Relaxed surfaces of RuPdAl2 (Pmma)

Miller indices refer to the conventional cell with roughly a = 4.3 Å, b = 3.0 Å, c = 8.5 Å. A slab's termination, or an adsorbate's site, needn't be the most stable one. Unless it was free, the lattice is the bulk crystal's, which may come from another functional.

A (001) slab (4 Al, 2 Pd and 2 Ru atoms), relaxed in RPBE:
8
Lattice="3.1129 0 0 0 4.2549 0 0 0 20.9697" pbc="T T F"
Pd 0 3.191 7.302
Al 1.556 1.064 7.365
Ru 0 1.064 9.417
Al 1.556 3.191 9.469
Al 1.556 1.064 11.501
Ru 0 3.191 11.553
Al 1.556 3.191 13.604
Pd 0 1.064 13.668
